Relaxed structures: KNaHI

In KNaHI, every K atom was replaced by Rb, Ag or Cs. Each began in the structure of KNaHI, and the atoms and the lattice relaxed within its symmetry.

KNaHI (P4mm), relaxed in revPBE (Quantum ESPRESSO):
{"group": "P4mm", "cell": {"a": 4.375, "c": 7.356}, "sites": [["H", "1a", 0, 0, 0.0756], ["I", "1b", 0.5, 0.5, 0.5094], ["K", "1b", 0.5, 0.5, 0.0041], ["Na", "1a", 0, 0, 0.3777]]}

KNaHI (P4mm), relaxed in r2SCAN (GPAW):
{"group": "P4mm", "cell": {"a": 4.243, "c": 7.078}, "sites": [["H", "1a", 0, 0, 0.0709], ["I", "1b", 0.5, 0.5, 0.5102], ["K", "1b", 0.5, 0.5, 0.0036], ["Na", "1a", 0, 0, 0.382]]}

KNaHI (P4mm), relaxed in WC (SIESTA):
{"group": "P4mm", "cell": {"a": 4.216, "c": 7.071}, "sites": [["H", "1a", 0, 0, 0.0702], ["I", "1b", 0.5, 0.5, 0.5126], ["K", "1b", 0.5, 0.5, 0.0048], ["Na", "1a", 0, 0, 0.3792]]}

RbNaHI (P4mm), relaxed in revPBE (Quantum ESPRESSO):
{"group": "P4mm", "cell": {"a": 4.449, "c": 7.626}, "sites": [["H", "1a", 0, 0, 0.0849], ["I", "1b", 0.5, 0.5, 0.5037], ["Na", "1a", 0, 0, 0.3766], ["Rb", "1b", 0.5, 0.5, 0.0016]]}

AgNaHI (P4mm), unstable to distortion according to a learned potential, relaxed in revPBE (Quantum ESPRESSO):
{"group": "P4mm", "cell": {"a": 4.216, "c": 5.889}, "sites": [["Ag", "1b", 0.5, 0.5, 0.0259], ["H", "1a", 0, 0, 0.0208], ["I", "1b", 0.5, 0.5, 0.5336], ["Na", "1a", 0, 0, 0.3865]]}

CsNaHI (P4mm), unstable to distortion according to a learned potential, relaxed in revPBE (Quantum ESPRESSO):
{"group": "P4mm", "cell": {"a": 4.546, "c": 7.944}, "sites": [["Cs", "1b", 0.5, 0.5, 0.9978], ["H", "1a", 0, 0, 0.0969], ["I", "1b", 0.5, 0.5, 0.4965], ["Na", "1a", 0, 0, 0.3756]]}

CsNaHI (P4mm), unstable to distortion according to a learned potential, relaxed in r2SCAN (GPAW):
{"group": "P4mm", "cell": {"a": 4.388, "c": 7.737}, "sites": [["Cs", "1b", 0.5, 0.5, 0.9944], ["H", "1a", 0, 0, 0.0967], ["I", "1b", 0.5, 0.5, 0.496], ["Na", "1a", 0, 0, 0.3797]]}

CsNaHI (P4mm), unstable to distortion according to a learned potential, relaxed in WC (SIESTA):
{"group": "P4mm", "cell": {"a": 4.342, "c": 7.605}, "sites": [["Cs", "1b", 0.5, 0.5, 0.998], ["H", "1a", 0, 0, 0.0916], ["I", "1b", 0.5, 0.5, 0.4993], ["Na", "1a", 0, 0, 0.378]]}

AgNaHI (P4mm), held on the lattice of KNaHI, relaxed in PBE (VASP):
{"group": "P4mm", "cell": {"a": 4.275, "c": 7.189}, "sites": [["Ag", "1b", 0.5, 0.5, 0.0868], ["H", "1a", 0, 0, 0.05], ["I", "1b", 0.5, 0.5, 0.4774], ["Na", "1a", 0, 0, 0.3526]]}

AgNaHI (P4mm), held on the lattice of KNaHI, relaxed in revPBE (Quantum ESPRESSO):
{"group": "P4mm", "cell": {"a": 4.375, "c": 7.356}, "sites": [["Ag", "1b", 0.5, 0.5, 0.088], ["H", "1a", 0, 0, 0.0545], ["I", "1b", 0.5, 0.5, 0.4721], ["Na", "1a", 0, 0, 0.3522]]}
